Relaxed surfaces of SrY2O4 (Pnma)

Miller indices refer to the conventional cell with roughly a = 10.1 Å, b = 3.4 Å, c = 11.9 Å. A slab's termination, or an adsorbate's site, needn't be the most stable one. Unless it was free, the lattice is the bulk crystal's, which may come from another functional.

A (010) slab (64 O, 16 Sr and 32 Y atoms), relaxed in r2SCAN+rVV10:
112
Lattice="10.0142 0 0 0 11.8798 0 0 0 27.3122" pbc="T T F"
O 0.005 8.871 7.505
O 5.012 8.948 7.505
O 4.392 0.891 7.826
Y 9.514 1.26 7.818
Y 4.507 4.68 7.818
O 9.399 5.049 7.826
Sr 2.287 7.715 7.847
Sr 7.294 10.105 7.847
O 1.45 0.013 7.918
O 7.503 1.898 7.854
O 2.496 4.042 7.854
O 6.457 5.927 7.918
Y 8.872 7.046 7.911
Y 3.864 10.774 7.911
Sr 2.63 1.853 9.212
Sr 7.638 4.087 9.212
Y 5.945 1.288 9.274
Y 0.938 4.652 9.274
O 3.769 6.231 9.254
Y 5.648 7.481 9.272
Y 0.641 10.338 9.272
O 8.776 11.589 9.254
O 0.087 2.505 9.359
O 5.094 3.435 9.359
O 7.775 8.219 9.442
O 2.768 9.601 9.442
O 0.683 6.915 9.453
O 5.69 10.905 9.453
O 1.284 0.113 11.114
O 4.296 0.943 11.088
Y 9.34 1.288 11.118
O 7.229 2.04 11.102
O 2.222 3.9 11.102
Y 4.333 4.652 11.118
O 9.303 4.997 11.088
O 6.291 5.827 11.114
O 5.044 8.537 11.133
O 0.037 9.283 11.133
Y 9.162 7.236 11.195
Sr 2.49 7.714 11.22
Sr 7.497 10.106 11.22
Y 4.155 10.584 11.195
Y 5.834 1.323 12.735
Sr 2.505 1.773 12.701
Sr 7.512 4.166 12.701
Y 0.827 4.617 12.735
O 9.971 2.544 12.76
O 4.964 3.396 12.76
O 3.73 6.146 12.794
O 0.706 6.882 12.827
Y 5.745 7.279 12.793
Y 0.738 10.54 12.793
O 5.713 10.937 12.827
O 8.737 11.674 12.794
O 7.85 8.062 12.851
O 2.843 9.757 12.851
O 1.277 0.206 14.518
O 4.301 0.943 14.485
Y 9.277 1.34 14.519
O 7.171 2.122 14.462
O 2.164 3.817 14.462
Y 4.269 4.6 14.519
O 9.308 4.997 14.485
O 6.284 5.734 14.518
Y 9.188 7.263 14.577
Sr 2.502 7.713 14.611
O 5.05 8.484 14.552
O 0.043 9.335 14.552
Sr 7.509 10.106 14.611
Y 4.18 10.557 14.577
Y 5.859 1.296 16.118
Sr 2.517 1.774 16.092
Sr 7.524 4.166 16.092
Y 0.852 4.644 16.118
O 9.977 2.597 16.179
O 4.97 3.343 16.179
O 3.723 6.053 16.198
O 0.711 6.883 16.224
Y 5.681 7.228 16.194
O 7.793 7.98 16.21
O 2.785 9.84 16.21
Y 0.674 10.592 16.194
O 5.718 10.937 16.224
O 8.73 11.767 16.198
O 4.325 0.975 17.859
O 7.246 2.279 17.87
O 2.239 3.661 17.87
O 9.332 4.965 17.859
Y 9.374 1.541 18.041
Y 4.367 4.398 18.041
Y 9.076 7.228 18.038
O 4.92 8.445 17.953
O 9.927 9.375 17.953
Y 4.069 10.592 18.038
O 1.238 0.291 18.058
O 6.245 5.649 18.058
Sr 2.377 7.793 18.101
Sr 7.384 10.027 18.101
Y 6.15 1.106 19.401
Y 1.143 4.834 19.401
O 3.558 5.953 19.394
O 8.565 11.867 19.394
Sr 2.72 1.775 19.465
Sr 7.727 4.165 19.465
O 0.615 6.831 19.487
Y 5.507 7.199 19.494
O 7.519 7.838 19.458
O 2.511 9.982 19.458
Y 0.5 10.62 19.494
O 5.622 10.989 19.487
O 5.002 2.931 19.807
O 10.009 3.009 19.807

A (010) slab (96 O, 24 Sr and 48 Y atoms), relaxed in r2SCAN+rVV10 with the first 56 atoms held:
168
Lattice="10.0142 0 0 0 11.8798 0 0 0 34.1192" pbc="T T F"
O 1.273 0.226 14.507
O 4.264 0.926 14.507
Y 9.251 1.318 14.507
O 7.135 2.092 14.507
O 2.127 3.848 14.507
Y 4.244 4.622 14.507
O 9.271 5.014 14.507
O 6.28 5.714 14.507
Y 9.226 7.266 14.507
Sr 2.521 7.719 14.507
O 5.138 8.509 14.507
O 0.13 9.311 14.507
Sr 7.529 10.101 14.507
Y 4.219 10.554 14.507
Y 5.795 1.326 16.209
Sr 2.486 1.779 16.209
O 9.884 2.569 16.209
O 4.877 3.371 16.209
Sr 7.493 4.161 16.209
Y 0.788 4.614 16.209
O 3.734 6.166 16.209
O 0.743 6.866 16.209
Y 5.77 7.258 16.209
O 7.887 8.032 16.209
O 2.88 9.788 16.209
Y 0.763 10.562 16.209
O 5.751 10.953 16.209
O 8.741 11.654 16.209
O 1.273 0.226 17.91
O 4.264 0.926 17.91
Y 9.251 1.318 17.91
O 7.135 2.092 17.91
O 2.127 3.848 17.91
Y 4.244 4.622 17.91
O 9.271 5.014 17.91
O 6.28 5.714 17.91
Y 9.226 7.266 17.91
Sr 2.521 7.719 17.91
O 5.138 8.509 17.91
O 0.13 9.311 17.91
Sr 7.529 10.101 17.91
Y 4.219 10.554 17.91
Y 5.795 1.326 19.612
Sr 2.486 1.779 19.612
O 9.884 2.569 19.612
O 4.877 3.371 19.612
Sr 7.493 4.161 19.612
Y 0.788 4.614 19.612
O 3.734 6.166 19.612
O 0.743 6.866 19.612
Y 5.77 7.258 19.612
O 7.887 8.032 19.612
O 2.88 9.788 19.612
Y 0.763 10.562 19.612
O 5.751 10.953 19.612
O 8.741 11.654 19.612
O 0.005 8.855 7.482
O 5.012 8.964 7.482
O 4.366 0.9 7.842
Y 9.496 1.268 7.821
Y 4.489 4.672 7.821
O 9.373 5.04 7.842
Sr 2.267 7.707 7.821
Sr 7.274 10.113 7.821
O 1.434 0.013 7.903
O 7.483 1.894 7.867
O 2.476 4.046 7.867
O 6.441 5.927 7.903
Y 8.846 7.034 7.878
Y 3.839 10.786 7.878
Sr 2.604 1.843 9.248
Sr 7.611 4.097 9.248
Y 5.925 1.292 9.293
Y 0.918 4.648 9.293
O 3.76 6.237 9.25
Y 5.636 7.485 9.251
Y 0.629 10.334 9.251
O 8.767 11.583 9.25
O 0.069 2.504 9.369
O 5.077 3.436 9.369
O 0.677 6.91 9.436
O 7.772 8.214 9.416
O 2.765 9.605 9.416
O 5.684 10.909 9.436
O 1.277 0.13 11.096
O 4.281 0.946 11.1
Y 9.325 1.292 11.12
O 7.209 2.032 11.123
O 2.202 3.907 11.123
Y 4.318 4.648 11.12
O 9.289 4.993 11.1
O 6.284 5.81 11.096
O 5.055 8.537 11.117
O 0.048 9.282 11.117
Y 9.166 7.229 11.158
Sr 2.493 7.711 11.177
Sr 7.5 10.109 11.177
Y 4.159 10.59 11.158
Y 5.809 1.333 12.773
Sr 2.494 1.773 12.76
O 9.935 2.538 12.782
O 4.928 3.402 12.782
Sr 7.501 4.166 12.76
Y 0.802 4.606 12.773
O 3.731 6.163 12.788
O 0.716 6.87 12.794
Y 5.762 7.267 12.779
O 7.869 8.062 12.823
O 2.862 9.758 12.823
Y 0.755 10.553 12.779
O 5.723 10.95 12.794
O 8.738 11.657 12.788
O 1.276 0.223 21.331
O 4.291 0.93 21.326
Y 9.259 1.327 21.341
O 7.152 2.122 21.296
O 2.145 3.818 21.296
Y 4.252 4.613 21.341
O 9.298 5.01 21.326
O 6.283 5.717 21.331
Y 9.212 7.273 21.346
O 5.087 8.478 21.337
O 0.08 9.342 21.337
Y 4.205 10.546 21.346
Sr 2.513 7.713 21.359
Sr 7.52 10.106 21.359
Sr 2.514 1.771 22.942
Sr 7.521 4.169 22.942
Y 5.855 1.289 22.961
O 9.967 2.597 23.003
O 4.96 3.342 23.003
Y 0.848 4.65 22.961
O 3.73 6.07 23.023
O 0.726 6.886 23.019
Y 5.696 7.232 22.999
O 7.812 7.972 22.996
O 2.805 9.847 22.996
Y 0.689 10.588 22.999
O 5.733 10.933 23.019
O 8.737 11.75 23.023
O 4.33 0.971 24.683
O 7.249 2.274 24.703
O 2.242 3.665 24.703
O 9.337 4.969 24.683
Y 9.096 7.231 24.827
O 4.938 8.444 24.751
O 9.945 9.376 24.751
Y 4.089 10.588 24.827
O 1.248 0.297 24.869
Y 9.385 1.545 24.868
Y 4.378 4.395 24.868
O 6.255 5.643 24.869
Sr 2.403 7.783 24.871
Sr 7.41 10.037 24.871
Y 6.175 1.094 26.241
Y 1.168 4.846 26.241
O 3.573 5.953 26.217
O 8.58 11.867 26.217
Sr 2.74 1.767 26.298
Sr 7.747 4.173 26.298
O 0.641 6.84 26.277
Y 5.525 7.208 26.298
O 7.538 7.834 26.252
O 2.531 9.986 26.252
Y 0.518 10.611 26.298
O 5.648 10.98 26.277
O 5.002 2.915 26.637
O 10.009 3.024 26.637
